Relaxed structures from a DFT study of randomly placed N vacancies in ZrN (Fm-3m); 5.8 per 100 lattice sites, or 12% of the N sites

They can include metastable forms, forms that only their symmetry keeps from distorting, and reference structures, such as a clean host or a free molecule. Many lattices were held, and may come from another functional. Learned potentials proposed many of the starting structures, and made any amorphous part.

A periodic cell (92 N and 104 Zr atoms), relaxed in PBEsol with the lattice free:
196
Lattice="6.8339 -9.1145 6.8389 -11.3896 -6.8344 0.0018 4.561 -6.8399 -11.4086" pbc="T T T"
Zr 2.286 -11.424 -9.165
N -4.548 -15.948 -9.118
N -2.289 -13.671 -9.128
Zr -0.003 -13.684 -9.053
Zr -4.562 -13.65 -9.12
N -4.547 -11.397 -9.123
Zr -2.27 -11.411 -9.139
N 0.007 -11.4 -9.123
Zr 0.012 -9.183 -9.138
N -2.281 -9.125 -9.133
N 2.283 -9.122 -9.123
Zr 4.557 -9.121 -9.134
Zr 2.36 -6.805 -9.133
N 4.576 -6.844 -9.135
Zr 0.059 -15.957 -6.851
N 2.278 -15.964 -6.851
Zr 2.289 -13.689 -6.865
Zr 6.773 -13.682 -6.857
Zr -2.274 -13.617 -6.857
N -2.274 -11.392 -6.854
Zr 0.005 -11.398 -6.853
N 2.278 -11.39 -6.851
N 6.84 -11.389 -6.855
Zr -2.274 -9.109 -6.862
Zr 2.271 -9.095 -6.859
N 2.273 -6.847 -6.856
Zr -2.268 -18.247 -6.836
N 0.014 -18.233 -6.845
Zr -4.597 -15.943 -6.844
N -4.551 -13.673 -6.845
N 0.022 -13.669 -6.829
N 4.551 -13.662 -6.834
Zr -4.504 -11.393 -6.842
Zr 4.57 -11.399 -6.839
N -4.549 -9.113 -6.837
N 0.004 -9.121 -6.837
N 4.56 -9.121 -6.843
Zr 4.559 -6.889 -6.83
Zr 0.009 -6.83 -6.788
Zr 2.218 -4.573 -6.84
Zr 2.339 -20.503 -4.562
N -2.28 -18.234 -4.559
Zr -0.03 -18.181 -4.596
N 2.286 -18.225 -4.57
Zr 4.576 -18.228 -4.561
N 6.832 -18.232 -4.564
N 0.012 -15.956 -4.563
Zr 2.271 -15.968 -4.558
N 9.118 -15.959 -4.559
N -4.564 -15.949 -4.57
Zr 6.875 -15.95 -4.649
Zr -4.555 -13.673 -4.581
N -2.288 -13.667 -4.563
Zr -0.008 -13.692 -4.566
N 2.292 -13.673 -4.57
Zr 4.579 -13.689 -4.559
N 6.828 -13.671 -4.565
N -4.552 -11.398 -4.573
Zr -2.277 -11.39 -4.558
N 0.002 -11.398 -4.575
Zr 2.273 -11.386 -4.551
N 4.56 -11.39 -4.554
Zr 6.87 -11.401 -4.587
Zr -4.548 -9.121 -4.557
N -2.278 -9.12 -4.572
N 2.283 -9.123 -4.579
Zr 4.552 -9.086 -4.557
N -4.56 -6.84 -4.569
Zr -2.289 -6.846 -4.636
N 0.002 -6.836 -4.571
Zr 2.301 -6.829 -4.636
N 4.573 -6.835 -4.561
N 2.274 -4.553 -4.572
Zr -2.275 -15.955 -4.505
N 4.559 -15.958 -4.548
Zr 9.044 -13.682 -4.51
Zr -6.843 -11.409 -4.486
N -6.828 -9.114 -4.549
Zr 0.003 -9.094 -4.542
Zr 0.001 -4.572 -4.524
Zr -0.001 -20.51 -2.283
Zr -2.248 -18.265 -2.294
Zr 2.264 -18.263 -2.286
N 0.013 -18.227 -2.292
Zr -4.553 -15.954 -2.307
N -2.271 -15.956 -2.271
Zr 0 -15.959 -2.295
N 2.271 -15.954 -2.279
Zr 4.5 -15.947 -2.288
N -4.544 -13.673 -2.279
Zr -2.261 -13.661 -2.281
N -0.004 -13.679 -2.298
Zr 2.266 -13.659 -2.273
N 4.551 -13.664 -2.292
N 9.109 -13.67 -2.276
Zr 6.839 -13.612 -2.294
N -6.832 -11.386 -2.268
Zr -4.552 -11.375 -2.303
N -2.278 -11.39 -2.282
Zr 0.009 -11.395 -2.339
N 2.282 -11.396 -2.29
Zr 4.544 -11.392 -2.284
N 6.837 -11.391 -2.284
Zr 2.26 -9.169 -2.264
N -9.109 -9.111 -2.282
Zr -6.82 -9.108 -2.281
N -4.56 -9.117 -2.292
N 0 -9.118 -2.317
N 4.561 -9.127 -2.287
N -6.841 -6.834 -2.276
Zr -4.601 -6.848 -2.335
Zr 0.004 -6.831 -2.332
Zr 4.616 -6.841 -2.303
N 0.001 -4.555 -2.29
Zr 2.266 -4.514 -2.279
Zr 0.044 -2.281 -2.292
Zr -2.264 -9.16 -2.245
Zr -2.275 -4.603 -2.248
Zr 0.008 -9.076 -0.088
N -2.28 -18.226 -0.008
Zr 0 -18.185 0.01
N -4.56 -15.952 0.001
Zr -2.278 -15.954 -0.005
N 0.002 -15.958 -0.007
Zr 2.287 -15.958 0.002
N 4.562 -15.957 -0.016
Zr -4.543 -13.679 0.015
N -2.283 -13.673 -0.003
Zr 0.003 -13.737 -0.015
N 2.292 -13.678 0.008
Zr 4.555 -13.685 -0.012
N 6.826 -13.664 0.005
Zr -6.856 -11.395 -0.002
N -4.552 -11.392 0.001
Zr -2.3 -11.372 0.009
Zr 2.311 -11.379 0.002
N 4.558 -11.391 -0.009
Zr 6.853 -11.399 0.01
Zr -4.534 -9.151 -0.005
Zr -9.107 -9.122 0.021
N -6.829 -9.123 -0.011
N -2.269 -9.116 0.003
N 2.274 -9.114 0.008
Zr 4.526 -9.101 -0.011
N -9.12 -6.84 0.001
Zr -6.897 -6.84 0.023
N 4.567 -6.835 -0.001
N -6.827 -4.555 -0.001
N -2.272 -4.554 0.009
N 2.277 -4.553 0.014
Zr -4.528 -4.507 -0.025
Zr -0.009 -4.506 -0.039
N 0.002 -2.271 0.004
Zr -2.253 -6.851 0.065
Zr 2.321 -6.84 0.059
Zr -2.295 -2.268 0.061
Zr 4.545 -11.401 2.219
Zr -6.825 -9.098 2.216
Zr -2.331 -9.102 2.235
Zr 4.54 -6.836 2.223
Zr -2.272 -18.252 2.269
N -2.286 -15.958 2.266
Zr 0.012 -15.951 2.288
Zr -4.576 -15.944 2.316
N -4.545 -13.669 2.268
Zr -2.267 -13.659 2.268
N 0.005 -13.685 2.285
Zr 2.292 -13.66 2.293
N 4.562 -13.673 2.274
N -6.831 -11.382 2.275
Zr -4.556 -11.385 2.312
N -2.28 -11.393 2.285
Zr 0.006 -11.449 2.319
N 2.275 -11.394 2.277
N 6.841 -11.393 2.273
N -4.553 -9.122 2.284
Zr 2.34 -9.11 2.282
N 4.56 -9.12 2.265
N -2.278 -6.834 2.3
Zr 0.004 -6.774 2.336
N 2.276 -6.83 2.286
Zr 2.285 -4.577 2.287
N 0.006 -4.55 2.286
Zr -4.509 -13.67 4.484
N -2.268 -13.666 4.548
N 2.273 -13.677 4.544
N 2.277 -9.124 4.547
N -4.545 -15.952 4.555
Zr -2.293 -15.929 4.558
Zr 0.013 -13.676 4.562
Zr -2.281 -11.402 4.556
N 0.002 -11.399 4.564
Zr 2.232 -11.396 4.554
Zr 0.002 -9.11 4.64
Zr 4.567 -9.088 4.579
Zr 6.8 -9.158 6.802

A periodic cell (92 N and 104 Zr atoms), relaxed in PBEsol with the lattice free:
196
Lattice="-11.3835 -0.0067 -6.8227 -4.564 9.1213 9.1237 4.5727 9.122 -9.12" pbc="T T T"
N -6.814 9.112 -13.67
Zr -4.515 9.115 -13.656
N -6.815 6.84 -11.381
Zr -4.53 6.822 -11.4
Zr -9.085 6.886 -11.366
Zr -6.822 9.121 -11.377
N -4.537 9.108 -11.384
Zr -2.257 9.112 -11.397
N 0.017 9.117 -11.381
N -6.821 11.402 -11.39
Zr -4.529 11.393 -11.372
Zr -2.271 11.394 -9.185
Zr -9.056 4.542 -9.078
N -6.818 4.557 -9.095
N -9.102 6.832 -9.093
Zr -6.858 6.812 -9.118
N -4.545 6.844 -9.107
Zr -2.245 6.826 -9.105
Zr -9.061 9.094 -9.126
N -6.811 9.108 -9.099
Zr -4.515 9.143 -9.107
N -2.262 9.1 -9.116
Zr 0.003 9.137 -9.112
N 2.289 9.126 -9.113
N -9.083 11.399 -9.095
Zr -6.809 11.397 -9.105
N -4.552 11.394 -9.103
Zr -9.113 13.671 -9.106
N -6.823 13.689 -9.103
Zr -9.122 2.278 -6.85
Zr -6.824 4.554 -6.851
Zr -9.133 6.84 -6.86
Zr 0.02 6.873 -6.868
Zr -2.276 13.74 -6.879
N -6.836 2.277 -6.822
Zr -2.326 4.55 -6.838
N -9.085 4.554 -6.822
N -4.557 4.56 -6.829
N -6.82 6.834 -6.827
Zr -4.519 6.83 -6.827
N -2.265 6.826 -6.841
N 2.294 6.84 -6.846
Zr -2.255 9.039 -6.826
Zr -11.381 9.125 -6.773
N -9.091 9.121 -6.813
Zr -6.826 9.113 -6.829
N -4.553 9.109 -6.835
N 0.009 9.123 -6.844
Zr 2.266 9.092 -6.809
N -11.376 11.397 -6.822
Zr -9.117 11.391 -6.836
N -6.821 11.4 -6.83
Zr -4.57 11.409 -6.823
Zr 0.053 11.418 -6.831
N 2.302 11.391 -6.834
N -9.088 13.678 -6.825
Zr -6.784 13.687 -6.817
N -4.539 13.679 -6.83
N -11.373 15.961 -6.815
Zr -9.086 15.957 -6.818
N -6.82 15.956 -6.831
Zr -11.379 4.544 -6.749
Zr -6.849 2.266 -4.552
N -4.549 2.279 -4.555
N -6.823 4.558 -4.55
Zr -4.529 4.556 -4.562
N -2.275 4.554 -4.559
N -9.09 6.837 -4.556
N -4.559 6.841 -4.55
Zr -4.501 9.145 -4.554
N -2.264 9.101 -4.554
N 2.291 9.131 -4.564
Zr -0.017 9.212 -4.599
Zr -11.396 11.409 -4.597
N -9.091 11.394 -4.561
Zr -6.807 11.392 -4.559
N 0.008 11.416 -4.558
Zr -4.565 13.595 -4.552
N -11.373 13.687 -4.55
Zr 0.052 13.658 -4.56
N -9.117 15.96 -4.552
Zr -6.874 15.97 -4.56
Zr -11.379 2.277 -4.547
N -9.118 2.274 -4.548
N -11.399 4.559 -4.525
Zr -9.107 4.556 -4.548
Zr -0.046 4.552 -4.545
Zr -11.366 6.836 -4.546
Zr -6.846 6.842 -4.547
Zr -2.308 6.835 -4.537
N -11.392 9.107 -4.543
Zr -9.127 9.125 -4.527
N -6.821 9.11 -4.548
Zr -2.253 11.324 -4.529
N -4.54 11.384 -4.55
Zr 2.262 11.388 -4.535
Zr -9.113 13.668 -4.52
N -6.827 13.676 -4.548
Zr -11.409 15.937 -4.515
N -6.823 2.277 -2.285
Zr -4.535 2.276 -2.263
N -2.281 2.263 -2.272
Zr -11.366 4.549 -2.267
N -13.655 4.556 -2.263
N -9.109 4.569 -2.265
Zr -6.85 4.556 -2.258
N -4.565 4.566 -2.268
Zr -2.312 4.556 -2.276
N -11.401 6.832 -2.258
N -6.821 6.835 -2.267
Zr -4.529 6.838 -2.277
N -2.273 6.826 -2.27
Zr -9.116 6.862 -2.267
Zr -2.302 9.048 -2.275
N -9.093 9.122 -2.271
Zr -6.846 9.121 -2.267
N -4.561 9.101 -2.272
Zr -9.039 11.392 -2.322
N -6.813 11.395 -2.273
Zr -4.591 11.414 -2.28
Zr 0.048 11.485 -2.279
N -9.076 13.678 -2.268
Zr -6.82 13.683 -2.267
N -4.552 13.69 -2.291
N 0.015 13.703 -2.266
N -6.823 15.962 -2.265
N -2.264 15.982 -2.257
Zr -0.007 15.954 -2.296
Zr -0.001 2.242 -2.232
Zr 0.023 6.802 -2.243
Zr -11.361 9.072 -2.25
Zr -11.311 13.705 -2.243
Zr -2.272 13.755 -2.235
Zr -4.531 15.951 -2.231
Zr -4.549 13.664 -0.083
Zr -0.001 0.013 -0.006
N -4.547 2.275 0.003
Zr -2.271 2.295 -0.015
N -0.006 2.273 0.012
Zr -9.095 4.524 0.036
Zr -4.564 4.54 0.026
N -6.821 4.571 0.003
N -2.295 4.565 0.015
N -13.668 6.842 0.031
N -9.111 6.836 0.019
Zr -6.84 6.848 0.022
N -4.547 6.833 0.007
Zr -2.25 6.836 -0.023
N -0.004 6.84 0.009
Zr -11.383 6.858 0.032
N -11.397 9.114 0.022
Zr -9.122 9.087 0.001
N -6.821 9.114 0.012
Zr -4.536 9.135 0.001
N -2.279 9.113 0.007
Zr -13.661 9.152 -0.001
N -13.674 11.389 0.027
Zr -6.757 11.409 0.028
N -4.543 11.391 0.01
Zr -9.116 13.711 -0.004
N -6.831 13.69 0.009
N -2.272 13.685 0.008
Zr -0.007 13.676 -0.002
N -4.545 15.969 0.003
Zr -2.279 15.956 0.021
Zr -11.461 11.4 0.055
Zr -2.273 11.4 0.084
Zr -4.558 11.368 2.245
N -4.559 4.569 2.28
Zr -2.3 4.562 2.279
Zr -9.105 6.823 2.253
Zr -4.577 6.826 2.3
N -6.836 6.858 2.279
N -2.275 6.851 2.281
N -13.666 9.113 2.3
Zr -11.38 9.111 2.287
N -9.116 9.116 2.282
Zr -6.849 9.133 2.297
N -4.558 9.11 2.275
Zr -2.273 9.151 2.292
Zr -9.089 11.401 2.341
N -6.826 11.39 2.286
N -2.282 11.402 2.292
Zr -2.232 13.679 2.26
N -4.546 6.839 4.561
Zr -2.289 6.85 4.576
Zr -6.776 6.906 4.557
N -11.394 9.123 4.57
N -6.842 9.138 4.562
Zr -4.571 9.06 4.574
N -2.28 9.12 4.553
Zr -9.125 9.178 4.566
Zr -6.876 11.412 4.569
Zr -2.332 11.376 4.564
Zr -6.843 9.122 6.822
N -4.563 9.113 6.86

A periodic cell (92 N and 104 Zr atoms), relaxed in PBEsol with the lattice free:
196
Lattice="0.0003 -9.1089 9.0973 -4.5626 9.1224 9.1106 -13.6735 -2.2767 -2.2742" pbc="T T T"
Zr -13.667 -4.503 0.002
N -13.674 -2.27 0.011
Zr -11.41 -2.262 -0.015
N -9.135 -2.278 0.005
Zr -6.807 -2.25 -0.009
N -11.407 -0.022 -0.007
Zr -9.181 -0.042 0.027
N -2.271 -0.001 0.002
Zr -13.663 0.015 0.075
Zr -4.484 -0.003 0.06
Zr -11.379 -4.594 2.234
Zr -13.678 -6.829 2.326
N -13.681 -4.551 2.286
Zr -6.848 -4.582 2.301
N -9.114 -4.533 2.296
Zr -13.674 -2.283 2.271
N -11.399 -2.285 2.282
Zr -9.102 -2.273 2.258
N -6.837 -2.277 2.271
Zr -4.573 -2.271 2.261
N -2.274 -2.276 2.269
N -13.675 -0.007 2.297
Zr -11.378 -0.028 2.262
N -9.123 -0.002 2.297
Zr -6.867 0.023 2.329
N -4.555 0.004 2.288
Zr -2.271 -0.002 2.271
Zr -9.07 2.292 2.297
N -6.831 2.278 2.278
Zr -4.569 2.272 2.269
N -9.119 -6.832 4.544
N -11.402 -4.555 4.549
N -6.837 -4.547 4.544
N -13.67 -2.267 4.546
Zr -6.836 -2.278 4.492
N -4.559 -2.278 4.547
Zr -2.293 -2.28 4.543
Zr -9.112 0.013 4.547
Zr -6.837 2.293 4.493
Zr -2.287 2.276 4.54
N -13.67 -6.831 4.557
Zr -11.402 -6.846 4.564
Zr -13.676 -4.552 4.559
N -2.279 -4.554 4.55
Zr -9.12 -4.546 4.555
Zr -4.556 -4.55 4.556
Zr -11.382 -2.262 4.573
N -9.109 -2.272 4.552
N -15.948 0.004 4.56
Zr -13.677 0.017 4.559
N -11.4 -0.003 4.559
N -6.843 0.006 4.556
Zr -4.575 0.003 4.556
N -2.28 -0.001 4.559
Zr -15.956 2.285 4.566
N -13.684 2.284 4.567
Zr -11.4 2.273 4.632
N -9.115 2.286 4.555
N -4.555 2.282 4.554
Zr -4.577 4.55 4.574
N -2.296 4.559 4.554
Zr -11.302 -9.092 6.843
N -9.116 -9.115 6.817
Zr -6.918 -9.083 6.803
N -11.396 -6.84 6.809
Zr -9.114 -6.817 6.816
N -6.826 -6.839 6.812
Zr -4.55 -6.779 6.835
N -2.271 -6.829 6.818
Zr -13.663 -6.746 6.837
Zr -11.383 -4.563 6.816
Zr -6.865 -4.644 6.837
Zr -2.269 -4.568 6.818
N -13.678 -4.544 6.827
N -9.115 -4.546 6.805
N -4.559 -4.548 6.827
Zr -13.658 -2.294 6.793
N -11.402 -2.265 6.827
Zr -9.199 -2.297 6.849
Zr -4.496 -2.276 6.833
N -2.272 -2.274 6.827
N -13.678 0.001 6.819
Zr -11.405 0.014 6.846
N -9.114 0.006 6.819
Zr -6.836 0.002 6.83
N -4.56 0.004 6.814
Zr -2.293 0.006 6.842
N -15.956 2.284 6.826
Zr -13.661 2.305 6.802
N -11.398 2.288 6.845
Zr -9.189 2.31 6.849
Zr -4.499 2.287 6.848
N -13.679 4.573 6.814
Zr -11.407 4.566 6.804
N -9.11 4.569 6.805
Zr -6.838 4.637 6.84
N -4.553 4.568 6.817
Zr -4.559 6.84 6.838
Zr -15.949 0.021 6.863
Zr -15.94 4.542 6.873
Zr -13.645 6.833 6.861
Zr -9.15 6.785 6.865
Zr -11.465 -6.895 9.042
Zr -4.582 4.555 9.03
N -13.692 -6.841 9.097
Zr -6.756 -6.781 9.095
N -4.552 -6.826 9.107
Zr -2.357 -6.831 9.093
Zr -13.733 -4.62 9.114
N -2.288 -4.551 9.096
Zr -9.062 -4.5 9.1
N -6.82 -4.545 9.096
Zr -4.566 -4.548 9.093
Zr -16.008 -2.271 9.104
N -9.108 -2.25 9.101
N -4.559 -2.272 9.105
Zr -2.278 -2.267 9.118
Zr -11.344 -2.204 9.095
N -15.962 0.003 9.108
Zr -13.699 0.01 9.099
N -11.385 0.014 9.111
Zr -9.089 0.012 9.098
N -6.831 0.005 9.104
Zr -4.574 0.022 9.079
N -2.283 0.014 9.105
Zr -11.332 2.23 9.109
Zr -15.952 2.281 9.098
N -9.111 2.277 9.108
N -4.561 2.283 9.111
N -15.967 4.586 9.111
Zr -13.738 4.623 9.112
Zr -9.043 4.565 9.095
N -6.833 4.578 9.125
N -9.11 6.846 9.126
Zr -6.853 6.847 9.099
N -4.563 6.833 9.112
Zr -4.574 9.052 9.117
Zr -6.844 -2.28 9.154
Zr -6.841 2.301 9.162
Zr -15.929 0.033 11.348
Zr -13.725 -6.81 11.369
N -2.283 -6.829 11.367
N -13.676 -4.551 11.396
N -9.135 -4.553 11.386
Zr -6.871 -4.562 11.362
Zr -2.26 -4.559 11.371
Zr -15.929 -4.541 11.356
Zr -11.407 -4.49 11.385
N -4.56 -4.541 11.391
N -15.962 -2.263 11.396
Zr -13.658 -2.299 11.398
N -11.394 -2.251 11.394
Zr -9.142 -2.305 11.355
N -6.834 -2.257 11.384
Zr -4.547 -2.265 11.367
N -2.29 -2.287 11.378
N -13.678 0.005 11.392
Zr -11.426 0.018 11.364
N -9.119 0.001 11.382
Zr -6.837 0.03 11.378
N -4.566 -0.001 11.377
Zr -4.553 2.227 11.375
N -15.959 2.284 11.401
Zr -13.667 2.312 11.393
N -11.395 2.278 11.397
Zr -9.134 2.308 11.366
N -6.846 2.289 11.391
N -9.133 4.58 11.389
Zr -6.917 4.562 11.389
Zr -13.674 -4.55 13.645
Zr -9.115 -4.552 13.643
N -6.838 -4.538 13.644
N -13.688 -2.265 13.65
N -9.122 -2.266 13.648
Zr -13.682 0.008 13.649
Zr -9.108 0.014 13.603
N -9.119 2.293 13.648
N -4.564 2.288 13.647
N -15.957 -4.532 13.657
N -11.392 -4.541 13.657
Zr -15.969 -2.254 13.656
Zr -11.38 -2.255 13.665
Zr -6.861 -2.261 13.667
N -4.557 -2.268 13.654
N -15.956 0.007 13.655
N -11.4 0.009 13.663
N -6.84 0.011 13.656
Zr -4.57 0.018 13.669
Zr -11.385 2.283 13.662
Zr -6.854 2.29 13.667
N -15.951 -2.27 15.919
N -11.395 -2.256 15.92
N -6.846 -2.253 15.923
Zr -6.762 0.023 15.936
N -4.543 0.008 15.938
Zr -4.557 2.293 15.864
